Relaxed structures from a DFT study of the MnP-type NiSi(010) / 4 atomic planes of hcp Ru(0001) / MnP-type NiSi(010) junction

They can include metastable forms and reference structures, such as a clean host or a free molecule. Learned potentials proposed many of the starting structures, and made any amorphous part.

The stack (Ni86Ru52Si86), relaxed in r2SCAN under constraints:
224
Lattice="7.3572 0 0 -2.681 11.4025 0 0 0 45" pbc="T T F"
Si 3.778 0.147 6.5
Ni 0.429 1.655 6.5
Ni 5.624 3.083 6.5
Si 3.404 3.302 6.5
Si 0.432 3.948 6.5
Ni 4.44 5.456 6.5
Ni 2.278 6.884 6.5
Si 0.058 7.103 6.5
Si 4.443 7.748 6.5
Ni 1.094 9.257 6.5
Ni -1.068 10.684 6.5
Si 4.069 10.903 6.5
Si 1.876 0.847 8.193
Si 6.261 1.493 8.193
Ni 4.04 1.712 8.193
Ni 1.879 3.139 8.193
Si 5.887 4.648 8.193
Si 2.915 5.294 8.193
Ni 0.694 5.513 8.193
Ni -1.467 6.94 8.193
Si 2.541 8.449 8.193
Si -0.432 9.095 8.193
Ni 4.706 9.314 8.193
Ni 2.544 10.741 8.193
Si 3.778 0.147 9.886
Ni 0.429 1.655 9.886
Ni 5.624 3.083 9.886
Si 3.404 3.302 9.886
Si 0.432 3.948 9.886
Ni 4.44 5.456 9.886
Ni 2.278 6.884 9.886
Si 0.058 7.103 9.886
Si 4.443 7.748 9.886
Ni 1.094 9.257 9.886
Ni -1.068 10.684 9.886
Si 4.069 10.903 9.886
Si 5.897 4.659 11.55
Si 1.889 0.843 11.567
Si 6.241 1.463 11.552
Ni 4.034 1.709 11.568
Ni 1.88 3.143 11.568
Si 2.907 5.297 11.564
Ni 0.687 5.533 11.576
Ni -1.465 6.962 11.578
Si 2.545 8.449 11.579
Si -0.424 9.087 11.584
Ni 4.7 9.318 11.584
Ni 2.532 10.736 11.591
Ni 0.407 1.644 13.203
Ni 5.626 3.072 13.242
Si 0.389 3.96 13.228
Ni 4.484 5.472 13.213
Ni -1.072 10.681 13.241
Si 3.801 0.135 13.306
Si 3.426 3.295 13.254
Ni 2.28 6.896 13.266
Si 0.032 7.12 13.322
Si 4.458 7.759 13.303
Ni 1.104 9.238 13.294
Si 4.045 10.865 13.311
Si 1.876 0.942 14.827
Ni 1.811 3.242 14.796
Si 2.956 5.282 14.823
Si 6.263 1.437 14.899
Si 5.876 4.636 14.95
Ni 0.672 5.535 14.916
Ni 4.072 1.712 14.971
Ni -1.474 6.949 15.035
Si -0.389 9.286 14.988
Ni 4.676 9.314 14.981
Si 2.521 8.374 15.064
Ni 2.555 10.713 15.064
Ni 4.401 5.166 16.637
Ni 2.284 6.634 16.613
Ni -0.238 4.009 16.747
Ni 1.158 9.301 16.676
Ni -1.107 11.022 16.653
Ni 2.334 1.984 16.81
Si 4.814 2.929 16.842
Si 3.91 0.215 16.858
Si 2.081 4.254 16.863
Si 0.098 6.764 16.875
Si 4.316 7.482 16.858
Ni -1.207 8.615 16.932
Si -0.011 1.508 16.975
Si 3.911 10.22 16.999
Ru 1.119 5.349 18.743
Ru 5.44 1.774 18.804
Ru 3.336 3.552 18.765
Ru 2.197 10.53 18.807
Ru 0.188 0.031 18.895
Ru 0.73 2.707 18.885
Ru 5.891 4.456 18.908
Ru 3.775 6.192 18.924
Ru -0.991 7.055 18.947
Ru 1.698 7.941 18.899
Ru 4.331 8.793 18.904
Ru 2.765 0.868 18.961
Ru -0.366 9.722 18.959
Ru 4.371 0.623 20.97
Ru 6.967 1.529 20.978
Ru 2.25 2.407 20.969
Ru 4.861 3.261 20.956
Ru 0.106 4.169 20.965
Ru 2.714 5.033 20.97
Ru 5.353 5.888 21.006
Ru 0.622 6.779 20.984
Ru 3.232 7.683 20.993
Ru -1.483 8.543 21.039
Ru 1.15 9.407 21.002
Ru 3.756 10.302 21.007
Ru -0.985 11.154 21.032
Ru 2.783 0.948 23.039
Ru 3.281 3.559 23.033
Ru 0.107 0.077 23.101
Ru 5.4 1.8 23.063
Ru 0.647 2.695 23.069
Ru 5.923 4.419 23.077
Ru 1.177 5.324 23.087
Ru 3.801 6.215 23.065
Ru -0.915 7.07 23.102
Ru 1.692 7.933 23.107
Ru 4.294 8.842 23.115
Ru -0.452 9.695 23.102
Ru 2.188 10.574 23.093
Ru 2.163 2.379 25.111
Ru 2.791 5.047 25.128
Ru 5.379 5.911 25.146
Ru -0.967 11.234 25.11
Ru 4.291 0.669 25.176
Ru 4.825 3.308 25.166
Ru 0.099 4.161 25.171
Ru 3.264 7.647 25.163
Ru 1.067 9.395 25.185
Ru 6.958 1.572 25.265
Ru 0.681 6.752 25.33
Ru -1.537 8.55 25.306
Ru 3.715 10.328 25.266
Si 5.241 1.883 27.073
Ni 3.01 3.476 27.14
Si 1.808 10.594 27.096
Si 0.569 0.485 27.214
Si 4.832 4.625 27.21
Si 1.686 5.308 27.196
Si -0.28 7.847 27.209
Si 4.342 9.175 27.229
Ni 2.038 8.102 27.325
Ni -0.538 10.117 27.262
Ni 2.905 1.075 27.418
Ni 0.637 2.805 27.397
Ni 4.752 6.939 27.433
Ni -0.493 5.468 27.459
Ni 6.599 1.389 29.007
Si -0.728 3.728 29.009
Ni 3.268 5.15 29.034
Si 2.186 2.814 29.084
Ni 4.477 2.785 29.093
Ni 1.124 6.567 29.148
Si 3.277 7.464 29.121
Ni -2.275 10.39 29.101
Si -1.161 6.821 29.248
Si 2.89 10.664 29.172
Si -0.08 11.159 29.245
Ni -0.014 8.859 29.276
Si 1.763 4.983 30.748
Si 0.676 0.564 30.765
Si 5.109 1.235 30.76
Ni 2.868 1.42 30.832
Ni 0.692 2.864 30.777
Si 4.694 4.344 30.767
Ni -0.485 5.206 30.805
Si 1.407 8.139 30.842
Si -1.631 8.807 30.817
Ni 3.527 9.028 30.829
Ni 4.669 6.63 30.858
Ni 1.389 10.457 30.868
Ni 6.621 1.365 32.48
Ni 4.453 2.784 32.487
Si 2.22 3.015 32.487
Si -0.749 3.653 32.492
Ni 3.261 5.14 32.493
Ni 1.109 6.568 32.495
Si -1.111 6.804 32.507
Si 3.256 7.443 32.521
Ni -0.084 8.958 32.503
Ni -2.238 10.392 32.504
Si 2.912 10.639 32.519
Si -0.093 11.258 32.505
Si 0.699 0.552 34.185
Si 5.084 1.198 34.185
Ni 2.864 1.417 34.185
Ni 0.702 2.845 34.185
Si 4.71 4.353 34.185
Si 1.738 4.999 34.185
Ni -0.482 5.218 34.185
Ni 4.713 6.645 34.185
Si 1.364 8.154 34.185
Si -1.608 8.8 34.185
Ni 3.529 9.019 34.185
Ni 1.367 10.446 34.185
Ni 6.609 1.36 35.878
Ni 4.448 2.788 35.878
Si 2.227 3.007 35.878
Si -0.745 3.653 35.878
Ni 3.263 5.161 35.878
Ni 1.102 6.589 35.878
Si -1.119 6.808 35.878
Si 3.266 7.454 35.878
Ni -0.083 8.962 35.878
Ni -2.245 10.389 35.878
Si 2.893 10.609 35.878
Si -0.08 11.254 35.878
Si 0.699 0.552 37.571
Si 5.084 1.198 37.571
Ni 2.864 1.417 37.571
Ni 0.702 2.845 37.571
Si 4.71 4.353 37.571
Si 1.738 4.999 37.571
Ni -0.482 5.218 37.571
Ni 4.713 6.645 37.571
Si 1.364 8.154 37.571
Si -1.608 8.8 37.571
Ni 3.529 9.019 37.571
Ni 1.367 10.446 37.571

The stack (Ni88Ru52Si88), relaxed in r2SCAN under constraints:
228
Lattice="7.3572 0 0 -2.681 11.4025 0 0 0 45" pbc="T T F"
Ni 3.624 0.057 6.5
Si 1.404 0.276 6.5
Si 5.789 0.922 6.5
Ni 2.439 2.43 6.5
Ni 0.278 3.858 6.5
Si 5.415 4.077 6.5
Si 2.442 4.723 6.5
Ni -0.907 6.231 6.5
Ni 4.289 7.658 6.5
Si 2.069 7.878 6.5
Si -0.904 8.523 6.5
Ni 3.104 10.032 6.5
Ni 7.236 0.114 8.193
Si 3.886 1.622 8.193
Si 0.914 2.268 8.193
Ni 6.051 2.487 8.193
Ni 3.89 3.914 8.193
Si 0.54 5.423 8.193
Si 4.925 6.069 8.193
Ni 2.705 6.288 8.193
Ni 0.543 7.715 8.193
Si 4.551 9.224 8.193
Si 1.579 9.87 8.193
Ni -0.641 10.089 8.193
Ni 3.624 0.057 9.886
Si 1.404 0.276 9.886
Si 5.789 0.922 9.886
Ni 2.439 2.43 9.886
Ni 0.278 3.858 9.886
Si 5.415 4.077 9.886
Si 2.442 4.723 9.886
Ni -0.907 6.231 9.886
Ni 4.289 7.658 9.886
Si 2.069 7.878 9.886
Si -0.904 8.523 9.886
Ni 3.104 10.032 9.886
Si 4.881 6.022 11.524
Si 4.603 9.22 11.544
Ni 7.237 0.124 11.572
Si 3.853 1.647 11.571
Si 0.893 2.29 11.578
Ni 6.033 2.496 11.572
Ni 3.864 3.919 11.615
Si 0.562 5.423 11.564
Ni 2.694 6.3 11.588
Ni 0.554 7.725 11.56
Si 1.588 9.852 11.572
Ni -0.638 10.088 11.583
Ni -0.953 6.202 13.135
Ni 3.571 0.071 13.171
Ni 4.349 7.64 13.219
Ni 3.204 10.014 13.213
Si 1.351 0.28 13.317
Si 5.752 0.896 13.258
Ni 2.345 2.475 13.312
Ni 0.276 3.919 13.293
Si 2.118 7.914 13.281
Si 5.379 3.859 13.385
Si 2.487 4.774 13.356
Si -0.739 8.481 13.353
Si 0.584 5.741 14.709
Si 3.614 1.536 14.931
Si 4.957 6.046 14.879
Si 4.716 9.207 14.852
Si 1.745 10.107 14.864
Ni -0.528 10.195 14.919
Ni 7.153 0.059 14.962
Si 0.74 2.305 14.986
Ni 5.76 2.173 15.105
Ni 3.844 3.924 15.097
Ni 2.748 6.334 15.078
Ni 0.806 7.984 15.142
Ni -0.959 4.381 15.645
Ni 4.54 7.619 16.464
Ni 2.374 2.548 16.726
Ni 0.777 6.194 16.891
Si 2.449 7.886 16.901
Ni -2.009 9.932 16.904
Ni 4.248 0.853 16.959
Ni -0.028 1.524 16.989
Si -0.574 8.177 17.015
Ni 1.166 9.784 16.958
Si 2.016 0.244 17.105
Si 2.823 4.925 17.073
Si 3.366 10.937 17.087
Si 4.932 3.048 17.151
Si 5.724 5.868 17.235
Si 0.51 3.871 17.277
Ru 3.918 6.16 18.863
Ru 6.059 4.309 19.002
Ru 5.549 1.673 19.1
Ru 3.41 3.461 19.084
Ru -0.73 6.997 19.13
Ru 1.746 7.878 19.104
Ru 4.445 8.747 19.058
Ru -0.361 9.636 19.06
Ru -2.409 11.364 19.086
Ru 2.936 0.892 19.207
Ru 0.839 2.538 19.189
Ru 1.344 5.215 19.172
Ru 2.3 10.518 19.16
Ru -0.284 1.417 21.244
Ru 4.999 3.19 21.191
Ru 0.205 4.044 21.208
Ru 2.923 4.966 21.184
Ru 5.456 5.803 21.169
Ru 0.766 6.695 21.233
Ru 3.35 7.588 21.157
Ru -1.393 8.473 21.174
Ru 1.245 9.343 21.228
Ru 3.896 10.206 21.198
Ru -0.867 11.086 21.224
Ru 4.484 0.573 21.26
Ru 2.346 2.346 21.252
Ru -0.851 6.981 23.249
Ru 2.867 0.86 23.276
Ru 5.534 1.751 23.34
Ru 0.709 2.589 23.325
Ru 3.427 3.511 23.301
Ru 5.991 4.365 23.318
Ru 1.286 5.208 23.256
Ru 3.916 6.138 23.265
Ru 1.818 7.871 23.285
Ru 4.412 8.751 23.311
Ru -0.294 9.614 23.28
Ru 2.344 10.484 23.335
Ru -2.399 11.37 23.352
Ru 2.288 2.341 25.336
Ru 2.794 5.017 25.32
Ru 0.695 6.662 25.302
Ru -1.349 8.439 25.348
Ru 4.363 0.558 25.379
Ru 0.221 4.094 25.425
Ru 5.44 5.882 25.408
Ru 3.361 7.594 25.423
Ru -0.794 11.079 25.404
Ru 4.931 3.246 25.505
Ru 1.311 9.322 25.45
Ru 3.864 10.21 25.451
Ru -0.285 1.395 25.649
Si 3.121 3.688 27.233
Si 5.262 1.69 27.274
Si 0.808 2.634 27.436
Si 6.055 4.509 27.359
Si 1.612 7.317 27.403
Si 4.94 8.026 27.422
Ni 3.659 6.034 27.52
Ni -0.62 6.705 27.548
Ni -0.222 9.18 27.55
Si 1.521 10.782 27.495
Ni 2.855 1.367 27.62
Ni 2.959 9.029 27.605
Si -1.503 11.083 27.603
Ni 1.256 5.012 27.781
Ni 3.764 11.342 28.045
Ni 4.59 3.177 28.865
Ni 0.882 1.227 29.432
Ni -0.214 3.636 29.411
Ni 5.225 5.385 29.407
Ni 0.138 10.977 29.364
Si 2.887 5.259 29.523
Ni 3.833 7.502 29.546
Si 6.031 1.514 29.63
Si 0.014 6.024 29.577
Ni 1.475 8.77 29.589
Si -0.799 8.857 29.645
Si 3.588 9.756 29.658
Si 3.047 1.817 29.803
Si 5.609 3.7 31.125
Si 1.143 2.788 31.153
Ni 3.354 3.644 31.214
Ni 1.284 5.087 31.197
Si 2.278 7.283 31.191
Si 1.685 10.487 31.153
Si -1.17 11.049 31.228
Si 5.235 6.666 31.251
Ni 0.058 7.49 31.337
Ni 5.101 8.95 31.296
Ni 3.956 11.323 31.29
Ni 4.585 1.363 31.377
Ni 0.936 1.262 32.921
Si 3.067 2.14 32.945
Ni -0.233 3.643 32.894
Ni 4.954 5.066 32.937
Si 2.737 5.271 32.931
Si -0.223 5.915 32.938
Ni 3.749 7.438 32.936
Ni 1.587 8.876 32.925
Si -0.64 9.112 32.937
Ni 0.395 11.239 32.949
Si 6.107 1.54 32.987
Si 3.702 9.744 32.965
Ni 4.536 1.331 34.623
Si 1.187 2.839 34.623
Si 5.572 3.485 34.623
Ni 3.352 3.704 34.623
Ni 1.19 5.132 34.623
Si 5.198 6.64 34.623
Si 2.226 7.286 34.623
Ni 0.006 7.505 34.623
Ni 5.201 8.932 34.623
Si 1.852 10.441 34.623
Si -1.12 11.087 34.623
Ni 4.017 11.306 34.623
Ni 0.925 1.274 36.316
Si 6.062 1.493 36.316
Si 3.089 2.139 36.316
Ni -0.26 3.647 36.316
Ni 4.936 5.075 36.316
Si 2.716 5.294 36.316
Si -0.257 5.94 36.316
Ni 3.751 7.448 36.316
Ni 1.59 8.876 36.316
Si -0.63 9.095 36.316
Si 3.754 9.741 36.316
Ni 0.405 11.249 36.316
Ni 4.536 1.331 38.009
Si 1.187 2.839 38.009
Si 5.572 3.485 38.009
Ni 3.352 3.704 38.009
Ni 1.19 5.132 38.009
Si 5.198 6.64 38.009
Si 2.226 7.286 38.009
Ni 0.006 7.505 38.009
Ni 5.201 8.932 38.009
Si 1.852 10.441 38.009
Si -1.12 11.087 38.009
Ni 4.017 11.306 38.009

The stack (Ni86Ru52Si86), relaxed in r2SCAN under constraints:
224
Lattice="7.3572 0 0 -2.681 11.4025 0 0 0 45" pbc="T T F"
Si 1.521 0.159 6.5
Si 5.906 0.805 6.5
Ni 2.557 2.314 6.5
Ni 0.395 3.741 6.5
Si 5.532 3.96 6.5
Si 2.56 4.606 6.5
Ni -0.789 6.115 6.5
Ni 4.406 7.542 6.5
Si 2.186 7.761 6.5
Si -0.786 8.407 6.5
Ni 3.222 9.915 6.5
Ni 1.06 11.343 6.5
Si 4.004 1.505 8.193
Si 1.031 2.151 8.193
Ni 6.169 2.37 8.193
Ni 4.007 3.798 8.193
Si 0.658 5.306 8.193
Si 5.043 5.952 8.193
Ni 2.823 6.171 8.193
Ni 0.661 7.599 8.193
Si 4.669 9.107 8.193
Si 1.697 9.753 8.193
Ni -0.524 9.972 8.193
Ni 4.672 11.399 8.193
Si 1.521 0.159 9.886
Si 5.906 0.805 9.886
Ni 2.557 2.314 9.886
Ni 0.395 3.741 9.886
Si 5.532 3.96 9.886
Si 2.56 4.606 9.886
Ni -0.789 6.115 9.886
Ni 4.406 7.542 9.886
Si 2.186 7.761 9.886
Si -0.786 8.407 9.886
Ni 3.222 9.915 9.886
Ni 1.06 11.343 9.886
Si 5.002 5.935 11.546
Ni 0.002 0 11.582
Si 4.015 1.527 11.558
Si 1.012 2.141 11.559
Ni 6.159 2.378 11.575
Ni 3.983 3.809 11.578
Si 0.659 5.303 11.568
Ni 2.8 6.178 11.588
Ni 0.665 7.603 11.566
Si 4.694 9.107 11.564
Si 1.718 9.732 11.578
Ni -0.514 9.971 11.573
Ni 2.519 2.331 13.225
Ni -0.827 6.102 13.19
Ni 1.08 11.349 13.184
Si 1.53 0.147 13.292
Si 5.957 0.803 13.305
Ni 0.356 3.737 13.265
Si 5.474 3.889 13.304
Si 2.512 4.638 13.308
Ni 4.422 7.544 13.256
Si 2.216 7.793 13.283
Si -0.75 8.384 13.279
Ni 3.3 9.915 13.261
Si 4.965 5.849 14.82
Si 3.914 1.488 14.868
Si 0.514 5.366 14.873
Ni -0.512 9.958 14.908
Si 1.805 9.997 14.929
Si 1.015 2.183 14.973
Ni 6.104 2.342 15.007
Ni 3.88 3.774 14.983
Ni 0.757 7.739 14.954
Si 4.728 9.045 15.05
Ni 0.105 0.008 15.052
Ni 2.751 6.143 15.081
Ni 0.244 3.715 16.619
Ni 4.589 7.293 16.569
Ni 3.364 10.076 16.645
Ni 2.491 2.254 16.655
Ni 4.218 0.444 16.805
Si 2.511 7.864 16.81
Si -0.743 8.146 16.754
Si 6.584 1.094 16.941
Si 2.489 4.574 16.912
Si 6 5.421 16.885
Ni 0.824 6.251 16.877
Ni 0.955 9.509 16.893
Si -0.926 11.196 16.887
Si 4.778 2.928 16.99
Ru 3.627 5.982 18.722
Ru 5.777 4.164 18.839
Ru -1.078 6.838 18.802
Ru 4.134 8.59 18.838
Ru 4.693 11.175 18.754
Ru 2.642 0.734 18.9
Ru 5.241 1.539 18.932
Ru 0.564 2.427 18.856
Ru 3.144 3.306 18.925
Ru 1.465 7.739 18.916
Ru -0.618 9.47 18.874
Ru 2.071 10.35 18.945
Ru 1.014 4.999 18.955
Ru 5.166 5.673 20.923
Ru 3.065 7.403 20.911
Ru -1.673 8.306 20.943
Ru 4.157 0.398 21.008
Ru 6.841 1.263 20.961
Ru 2.055 2.164 21.014
Ru 4.697 3.049 21.014
Ru -0.042 3.862 21.009
Ru 2.584 4.789 20.988
Ru 0.453 6.509 20.992
Ru 0.935 9.182 20.996
Ru 3.623 10.048 20.963
Ru -1.146 10.939 20.976
Ru -1.121 6.871 23.038
Ru 1.497 7.684 23.033
Ru 4.139 8.569 23.033
Ru 2.038 10.335 23.038
Ru 2.572 0.685 23.084
Ru 5.26 1.552 23.051
Ru 0.51 2.427 23.104
Ru 3.13 3.33 23.135
Ru 5.742 4.224 23.055
Ru 1.029 5.06 23.123
Ru 3.611 5.944 23.058
Ru -0.647 9.47 23.086
Ru 4.66 11.197 23.07
Ru 4.123 0.383 25.102
Ru 4.729 2.994 25.131
Ru 5.181 5.735 25.092
Ru 3.05 7.427 25.122
Ru 0.953 9.194 25.114
Ru 3.553 9.999 25.146
Ru 6.813 1.263 25.173
Ru 2.061 2.144 25.209
Ru -0.085 3.895 25.245
Ru 0.417 6.569 25.208
Ru -1.727 8.306 25.191
Ru 2.568 4.751 25.325
Ru -1.179 10.96 25.293
Si 3.706 6.16 27.134
Si 1.415 7.805 27.057
Si -0.389 9.639 27.105
Ni 5.24 1.223 27.153
Si 3.684 2.869 27.237
Ni 5.371 4.483 27.17
Si 0.195 5.312 27.162
Ni 1.976 10.289 27.241
Si 4.44 10.94 27.16
Si -0.42 2.587 27.293
Ni 2.83 0.658 27.402
Ni -1.406 7.018 27.427
Ni 3.703 8.479 27.392
Ni 1.606 3.439 27.478
Si 1.466 1.688 28.997
Ni 3.444 4.59 28.965
Ni 0.09 8.392 29.039
Ni -1.267 10.726 28.994
Si 4.39 0.737 29.117
Ni 6.706 0.776 29.139
Ni 5.438 2.994 29.093
Ni 2.314 6.959 29.064
Si 5.179 8.55 29.073
Si 1.23 4.885 29.226
Si 5.68 5.368 29.173
Si 2.281 9.246 29.178
Si 3.683 6.095 30.738
Si 0.72 6.844 30.742
Si 0.238 9.93 30.742
Ni 2.895 0.819 30.786
Si -0.413 2.35 30.768
Si 3.979 2.94 30.764
Ni 1.773 3.189 30.79
Ni -1.519 6.996 30.782
Ni 3.676 8.403 30.821
Si 4.665 10.586 30.755
Ni -0.336 4.631 30.857
Ni 2.434 10.787 30.863
Ni 6.708 0.762 32.474
Si 4.477 1.001 32.469
Si 1.501 1.626 32.483
Ni 5.53 3.13 32.48
Ni 3.394 4.555 32.459
Si 1.192 4.799 32.501
Si 5.536 5.431 32.478
Ni 2.212 6.924 32.469
Ni 0.035 8.355 32.472
Si 5.183 8.592 32.488
Si 2.18 9.206 32.489
Ni -1.165 10.734 32.465
Ni 2.973 0.818 34.161
Si -0.376 2.326 34.161
Si 4.008 2.972 34.161
Ni 1.788 3.191 34.161
Ni -0.373 4.619 34.161
Si 3.635 6.127 34.161
Si 0.662 6.773 34.161
Ni -1.558 6.992 34.161
Ni 3.638 8.419 34.161
Si 0.289 9.928 34.161
Si 4.674 10.574 34.161
Ni 2.453 10.793 34.161
Ni 6.718 0.761 35.854
Si 4.498 0.98 35.854
Si 1.526 1.626 35.854
Ni 5.534 3.135 35.854
Ni 3.372 4.562 35.854
Si 1.152 4.781 35.854
Si 5.537 5.427 35.854
Ni 2.188 6.935 35.854
Ni 0.026 8.363 35.854
Si 5.163 8.582 35.854
Si 2.191 9.228 35.854
Ni -1.158 10.736 35.854
Ni 2.973 0.818 37.547
Si -0.376 2.326 37.547
Si 4.008 2.972 37.547
Ni 1.788 3.191 37.547
Ni -0.373 4.619 37.547
Si 3.635 6.127 37.547
Si 0.662 6.773 37.547
Ni -1.558 6.992 37.547
Ni 3.638 8.419 37.547
Si 0.289 9.928 37.547
Si 4.674 10.574 37.547
Ni 2.453 10.793 37.547

The stack (Ni87Ru52Si87), relaxed in r2SCAN under constraints:
226
Lattice="7.3572 0 0 -2.681 11.4025 0 0 0 45" pbc="T T F"
Si 1.521 0.159 6.5
Si 5.906 0.805 6.5
Ni 2.557 2.314 6.5
Ni 0.395 3.741 6.5
Si 5.532 3.96 6.5
Si 2.56 4.606 6.5
Ni -0.789 6.115 6.5
Ni 4.406 7.542 6.5
Si 2.186 7.761 6.5
Si -0.786 8.407 6.5
Ni 3.222 9.915 6.5
Ni 1.06 11.343 6.5
Si 4.004 1.505 8.193
Si 1.031 2.151 8.193
Ni 6.169 2.37 8.193
Ni 4.007 3.798 8.193
Si 0.658 5.306 8.193
Si 5.043 5.952 8.193
Ni 2.823 6.171 8.193
Ni 0.661 7.599 8.193
Si 4.669 9.107 8.193
Si 1.697 9.753 8.193
Ni -0.524 9.972 8.193
Ni 4.672 11.399 8.193
Si 1.521 0.159 9.886
Si 5.906 0.805 9.886
Ni 2.557 2.314 9.886
Ni 0.395 3.741 9.886
Si 5.532 3.96 9.886
Si 2.56 4.606 9.886
Ni -0.789 6.115 9.886
Ni 4.406 7.542 9.886
Si 2.186 7.761 9.886
Si -0.786 8.407 9.886
Ni 3.222 9.915 9.886
Ni 1.06 11.343 9.886
Si 5.003 5.935 11.546
Ni 0.002 -0.001 11.582
Si 4.015 1.527 11.558
Si 1.012 2.141 11.558
Ni 6.16 2.378 11.575
Ni 3.983 3.809 11.578
Si 0.659 5.303 11.568
Ni 2.801 6.178 11.588
Ni 0.665 7.604 11.567
Si 4.694 9.107 11.564
Si 1.719 9.732 11.579
Ni -0.514 9.971 11.573
Ni 2.519 2.33 13.225
Ni -0.826 6.104 13.189
Ni 1.08 11.348 13.184
Si 1.529 0.144 13.293
Si 5.957 0.803 13.306
Ni 0.357 3.737 13.264
Si 5.476 3.89 13.303
Si 2.513 4.638 13.307
Ni 4.422 7.545 13.257
Si 2.216 7.794 13.283
Si -0.749 8.385 13.28
Ni 3.3 9.914 13.263
Si 4.966 5.849 14.82
Si 3.915 1.486 14.868
Si 0.516 5.367 14.872
Ni -0.512 9.957 14.913
Si 1.806 9.997 14.933
Si 1.013 2.181 14.969
Ni 6.104 2.343 15.006
Ni 3.881 3.773 14.979
Ni 0.758 7.741 14.955
Ni 0.104 0.008 15.056
Ni 2.753 6.142 15.081
Si 4.728 9.044 15.053
Ni 2.49 2.247 16.648
Ni 0.245 3.712 16.616
Ni 4.591 7.291 16.573
Ni 3.366 10.077 16.65
Ni 4.216 0.44 16.806
Si 2.514 7.866 16.809
Si -0.742 8.148 16.759
Si 6.584 1.095 16.946
Si 2.481 4.568 16.904
Si 6.012 5.422 16.878
Ni 0.829 6.253 16.874
Ni 0.955 9.508 16.898
Si -0.934 11.19 16.896
Si 4.779 2.928 16.985
Ru 3.608 5.993 18.72
Ru 5.763 4.174 18.836
Ru -1.096 6.843 18.801
Ru 4.123 8.593 18.845
Ru 4.688 11.18 18.761
Ru 2.643 0.736 18.9
Ru 5.235 1.543 18.929
Ru 0.557 2.431 18.861
Ru 3.135 3.31 18.908
Ru 1.457 7.747 18.916
Ru -0.618 9.475 18.884
Ru 2.067 10.358 18.95
Ru 1.002 5.005 18.952
Ru 5.147 5.681 20.919
Ru 3.051 7.406 20.903
Ru 4.16 0.406 21.025
Ru 6.823 1.27 20.974
Ru 2.059 2.161 21.009
Ru 4.679 3.041 21.006
Ru -0.059 3.868 20.995
Ru 2.571 4.791 20.974
Ru 0.434 6.53 20.99
Ru -1.678 8.308 20.952
Ru 0.945 9.188 21.005
Ru 3.606 10.049 20.973
Ru -1.141 10.95 20.987
Ru 5.71 4.229 23.01
Ru 3.572 5.953 23.048
Ru 4.117 8.565 23.035
Ru 2.602 0.697 23.12
Ru 5.233 1.565 23.094
Ru 0.518 2.434 23.091
Ru 3.125 3.333 23.109
Ru 1.009 5.085 23.077
Ru -1.139 6.864 23.059
Ru 1.485 7.683 23.061
Ru -0.625 9.465 23.065
Ru 2.029 10.354 23.074
Ru 4.644 11.199 23.053
Ru 6.856 1.269 25.134
Ru -0.149 3.911 25.117
Ru 5.127 5.673 25.1
Ru 0.962 9.21 25.149
Ru 3.562 10.02 25.143
Ru 4.165 0.393 25.228
Ru 2.025 2.142 25.208
Ru 4.714 3.049 25.155
Ru 3.057 7.424 25.162
Ru -1.733 8.367 25.163
Ru -1.183 10.955 25.196
Ru 2.569 4.75 25.331
Ru 0.405 6.595 25.287
Si 0.861 4.979 26.998
Si -1.422 6.979 27.01
Si 1.597 7.819 27.089
Si -0.064 10.13 27.133
Si -0.196 2.754 27.223
Si 3.651 5.861 27.182
Ni 1.01 0.911 27.325
Ni 5.689 1.051 27.325
Si 4.507 10.504 27.312
Si 4.223 2.863 27.431
Ni 5.746 4.641 27.36
Ni 2.204 10.1 27.356
Ni 4.036 8.271 27.512
Ni 3.325 0.792 27.758
Ni 2.065 3.178 27.77
Ni 0.119 6.459 28.568
Ni 0.613 8.745 28.984
Ni 5.845 2.914 29.212
Ni 3.775 4.476 29.173
Ni 2.625 6.89 29.171
Si -1.687 8.451 29.167
Ni -0.863 10.667 29.235
Si 2.784 9.247 29.343
Ni 7.082 0.623 29.445
Si 4.848 0.778 29.4
Si 1.853 1.571 29.375
Si 1.551 4.758 29.351
Si 5.905 5.154 29.527
Si 1.077 6.983 30.836
Si 3.984 6.022 30.904
Ni 4.097 8.314 30.942
Si 0.677 9.886 30.947
Ni 3.314 0.762 31.043
Si -0.033 2.294 30.963
Si 4.392 2.889 30.965
Ni 2.169 3.157 31.017
Ni -1.168 6.888 30.974
Si -2.268 10.47 30.983
Ni 0.062 4.554 31.069
Ni 2.872 10.722 31.089
Ni 2.593 6.866 32.627
Ni 7.121 0.698 32.671
Si 4.898 0.945 32.689
Si 1.895 1.568 32.695
Ni 5.927 3.067 32.693
Ni 3.778 4.496 32.665
Si 1.579 4.761 32.703
Si 5.92 5.362 32.679
Ni 0.43 8.294 32.658
Si -1.785 8.5 32.667
Si 2.596 9.137 32.683
Ni -0.758 10.662 32.675
Ni 3.37 0.757 34.359
Si 0.021 2.265 34.359
Si 4.406 2.911 34.359
Ni 2.186 3.13 34.359
Ni 0.024 4.558 34.359
Si 4.032 6.066 34.359
Si 1.06 6.712 34.359
Ni -1.16 6.931 34.359
Ni 4.035 8.359 34.359
Si 0.686 9.867 34.359
Si -2.286 10.513 34.359
Ni 2.851 10.732 34.359
Ni 7.115 0.7 36.052
Si 4.895 0.919 36.052
Si 1.923 1.565 36.052
Ni 5.931 3.074 36.052
Ni 3.769 4.501 36.052
Si 1.549 4.72 36.052
Si 5.934 5.366 36.052
Ni 2.585 6.874 36.052
Ni 0.423 8.302 36.052
Si -1.797 8.521 36.052
Si 2.588 9.167 36.052
Ni -0.761 10.675 36.052
Ni 3.37 0.757 37.745
Si 0.021 2.265 37.745
Si 4.406 2.911 37.745
Ni 2.186 3.13 37.745
Ni 0.024 4.558 37.745
Si 4.032 6.066 37.745
Si 1.06 6.712 37.745
Ni -1.16 6.931 37.745
Ni 4.035 8.359 37.745
Si 0.686 9.867 37.745
Si -2.286 10.513 37.745
Ni 2.851 10.732 37.745
